Relaxed structures from a DFT study of NH2 adsorbed on fluorinated β-Ga2O3(010), with 2.9 terminal F and 8.7 bridging F per nm²

They can include metastable forms and reference structures, such as a clean host or a free molecule. Learned potentials proposed many of the starting structures, and made any amorphous part.

A slab (F32Ga48H2NO56, net moment 1 μB), relaxed in r2SCAN+rVV10 with the first 48 atoms held:
139
Lattice="11.595 0 0 -2.9132 11.8541 0 0 0 27" pbc="T T F"
F 0.421 1.846 5.002
F 6.207 1.847 5.006
F 2.45 10.017 5.001
F 8.243 10.016 5
F 1.438 5.93 5.186
F 7.235 5.929 5.186
F 4.337 5.929 5.371
F 10.134 5.93 5.371
Ga 0.072 5.023 6.224
Ga 5.868 5.022 6.224
Ga 2.802 6.839 6.224
Ga 8.6 6.838 6.224
F 1.545 0.019 6.572
F 7.342 0.02 6.572
Ga 1.179 1.976 6.566
Ga 6.975 1.976 6.567
O 1.456 3.825 6.609
F 4.438 3.794 6.647
O 7.253 3.825 6.608
F 10.237 3.793 6.646
O 1.418 8.035 6.608
O 7.216 8.034 6.609
F -1.565 8.067 6.646
F 4.232 8.066 6.645
Ga 1.692 9.885 6.566
Ga 7.489 9.884 6.566
F 1.327 11.842 6.574
F 7.125 11.844 6.573
O 0.003 5.939 7.832
O 2.871 5.923 7.832
O 5.801 5.938 7.832
O 8.669 5.922 7.832
O 2.711 2.022 7.922
O 8.508 2.022 7.923
Ga 2.882 4.02 7.894
Ga 8.68 4.019 7.893
Ga -0.009 7.841 7.893
Ga 5.79 7.84 7.894
O 0.161 9.838 7.921
O 5.959 9.839 7.92
Ga 4.268 1.071 8.055
Ga 10.066 1.071 8.054
O 0.104 1.823 8.086
O 5.9 1.823 8.087
O 2.77 10.037 8.085
O 8.567 10.038 8.085
Ga -1.396 10.79 8.053
Ga 4.402 10.79 8.053
Ga -0.035 4.848 9.319
Ga 5.764 4.845 9.318
Ga 2.907 7.016 9.318
Ga 8.712 7.011 9.321
O 4.158 3.969 9.375
O 9.956 3.967 9.373
O -1.283 7.901 9.373
O 4.515 7.891 9.375
O 1.54 3.849 9.468
O 7.332 3.841 9.471
O 1.341 8.025 9.471
O 7.134 8.005 9.466
O 4.264 0.078 9.613
O 10.065 0.055 9.584
Ga 1.346 1.859 9.559
Ga 7.132 1.85 9.568
Ga 1.531 10.019 9.569
Ga 7.329 9.998 9.557
O -1.393 11.803 9.582
O 4.412 11.794 9.588
O 0.061 5.888 10.846
Ga 2.985 4.08 10.887
Ga 8.78 4.066 10.889
O 5.86 5.858 10.864
O 2.814 5.996 10.861
O 8.608 5.98 10.855
Ga -0.105 7.805 10.892
Ga 5.694 7.773 10.887
O 2.792 2.085 10.997
O 8.59 2.079 10.98
O 0.089 9.794 10.99
O 5.887 9.766 10.982
Ga 10.16 1.077 11.123
O 5.972 1.941 11.095
O 0.165 1.969 11.07
O 2.69 9.939 11.094
O 8.508 9.882 11.069
Ga -1.49 10.779 11.12
Ga 4.318 10.776 11.134
Ga 4.361 1.071 11.189
O 4.215 4.11 12.384
O 10.019 4.119 12.368
Ga 5.858 4.84 12.392
Ga 0.043 4.893 12.381
Ga 2.813 7.028 12.381
Ga 8.619 6.982 12.392
O -1.348 7.738 12.367
O 4.461 7.739 12.366
Ga 1.429 1.92 12.547
O 1.598 3.944 12.498
O 7.419 3.901 12.527
O 7.061 7.927 12.518
O 1.252 7.957 12.519
Ga 7.235 9.935 12.546
O 1.46 0.013 12.606
Ga 7.253 1.883 12.571
Ga 1.445 9.982 12.602
O 4.395 11.838 12.631
O 7.238 11.838 12.608
O 4.335 0.046 12.748
F 5.739 2.12 13.808
O 8.687 2.096 13.838
F -0.11 2.161 13.805
O -0.002 9.748 13.84
F 3 9.684 13.762
F 8.78 9.694 13.801
O 2.792 2.162 13.861
Ga 8.938 3.945 13.879
Ga 3.072 4.004 13.854
F 0.088 5.941 13.885
F 2.772 5.948 13.873
F 5.887 5.913 13.883
F 8.584 5.913 13.88
Ga -0.265 7.905 13.879
Ga 5.547 7.874 13.878
O 5.847 9.716 13.856
Ga 10.085 0.907 14.215
Ga -1.407 10.932 14.204
Ga 4.497 10.911 14.246
Ga 4.183 1.008 14.353
F 0.009 0.001 15.064
F 3.196 11.706 15.228
F -0.157 11.826 15.29
F 5.934 11.829 15.28
F 9.617 4.091 15.482
F 3.758 4.179 15.482
F 4.816 7.737 15.459
F -0.988 7.764 15.463
N 4.563 1.711 16.146
H 4.368 2.709 16.316
H 4.989 1.192 16.909

A slab (F32Ga48H2NO56, net moment 1 μB), relaxed in r2SCAN+rVV10 with the first 48 atoms held:
139
Lattice="11.595 0 0 -2.9132 11.8541 0 0 0 27" pbc="T T F"
F 0.421 1.846 5.002
F 6.207 1.847 5.006
F 2.45 10.017 5.001
F 8.243 10.016 5
F 1.438 5.93 5.186
F 7.235 5.929 5.186
F 4.337 5.929 5.371
F 10.134 5.93 5.371
Ga 0.072 5.023 6.224
Ga 5.868 5.022 6.224
Ga 2.802 6.839 6.224
Ga 8.6 6.838 6.224
F 1.545 0.019 6.572
F 7.342 0.02 6.572
Ga 1.179 1.976 6.566
Ga 6.975 1.976 6.567
O 1.456 3.825 6.609
F 4.438 3.794 6.647
O 7.253 3.825 6.608
F 10.237 3.793 6.646
O 1.418 8.035 6.608
O 7.216 8.034 6.609
F -1.565 8.067 6.646
F 4.232 8.066 6.645
Ga 1.692 9.885 6.566
Ga 7.489 9.884 6.566
F 1.327 11.842 6.574
F 7.125 11.844 6.573
O 0.003 5.939 7.832
O 2.871 5.923 7.832
O 5.801 5.938 7.832
O 8.669 5.922 7.832
O 2.711 2.022 7.922
O 8.508 2.022 7.923
Ga 2.882 4.02 7.894
Ga 8.68 4.019 7.893
Ga -0.009 7.841 7.893
Ga 5.79 7.84 7.894
O 0.161 9.838 7.921
O 5.959 9.839 7.92
Ga 4.268 1.071 8.055
Ga 10.066 1.071 8.054
O 0.104 1.823 8.086
O 5.9 1.823 8.087
O 2.77 10.037 8.085
O 8.567 10.038 8.085
Ga -1.396 10.79 8.053
Ga 4.402 10.79 8.053
Ga 5.769 4.84 9.309
Ga -0.032 4.856 9.326
Ga 2.897 7.021 9.303
Ga 8.705 7.005 9.321
O 4.164 3.96 9.379
O 9.962 3.966 9.381
O -1.291 7.895 9.379
O 4.503 7.904 9.369
O 1.539 3.846 9.486
O 7.34 3.841 9.483
O 1.329 8.02 9.48
O 7.132 8.017 9.481
O 4.267 0.065 9.599
O 10.063 0.059 9.598
Ga 1.331 1.859 9.567
Ga 7.139 1.854 9.562
Ga 1.53 10.008 9.56
Ga 7.341 10.007 9.564
O -1.393 11.805 9.594
O 4.406 11.795 9.598
O 2.808 5.988 10.845
Ga 2.99 4.075 10.882
Ga 8.802 4.06 10.896
O 0.062 5.881 10.875
O 5.86 5.871 10.858
O 8.602 5.975 10.865
Ga -0.129 7.798 10.893
Ga 5.681 7.784 10.856
O 2.79 2.093 11.026
O 8.595 2.075 11.007
O 0.076 9.789 11
O 5.88 9.767 11.032
Ga 4.365 1.085 11.14
Ga 10.166 1.066 11.15
O 0.173 1.96 11.107
O 5.976 1.962 11.103
O 2.696 9.892 11.098
O 8.5 9.906 11.098
Ga -1.492 10.8 11.145
Ga 4.302 10.774 11.136
Ga 2.78 7.029 12.341
O 4.213 4.14 12.385
O 10.02 4.128 12.402
Ga 5.87 4.82 12.357
Ga 0.055 4.882 12.412
Ga 8.621 6.971 12.398
O 4.44 7.732 12.36
O -1.361 7.752 12.385
O 7.065 7.94 12.547
O 1.232 7.962 12.535
O 4.326 0.006 12.648
Ga 1.451 1.926 12.59
Ga 7.26 1.895 12.574
O 1.617 3.935 12.576
O 7.425 3.9 12.552
Ga 7.233 9.943 12.58
Ga 1.406 9.957 12.566
O 1.463 0.024 12.657
O 4.35 11.84 12.651
O 7.198 11.833 12.659
F -0.101 2.147 13.848
F 5.698 2.148 13.847
Ga 5.569 7.869 13.794
F 2.981 9.68 13.847
F 8.762 9.714 13.845
O 8.676 2.1 13.874
O 2.88 2.152 13.931
Ga 8.935 3.95 13.907
Ga 3.126 3.988 13.882
F 5.914 5.904 13.883
F 8.571 5.931 13.909
F 0.087 5.954 13.912
F 2.79 6.018 13.886
Ga -0.291 7.912 13.9
O -0.002 9.755 13.877
O 5.788 9.681 13.978
Ga 4.26 0.916 14.256
Ga 10.061 0.909 14.263
Ga 4.398 10.941 14.261
Ga -1.389 10.953 14.261
F 11.586 -0.001 15.131
F 2.873 11.842 15.123
F 2.894 0.012 15.304
F 5.772 11.838 15.3
F 3.878 4.414 15.44
F 9.549 4.12 15.536
H 4.205 6.42 15.501
F -1.007 7.768 15.493
N 4.827 7.243 15.604
H 5.555 6.983 16.273
F 4.079 8.227 16.259
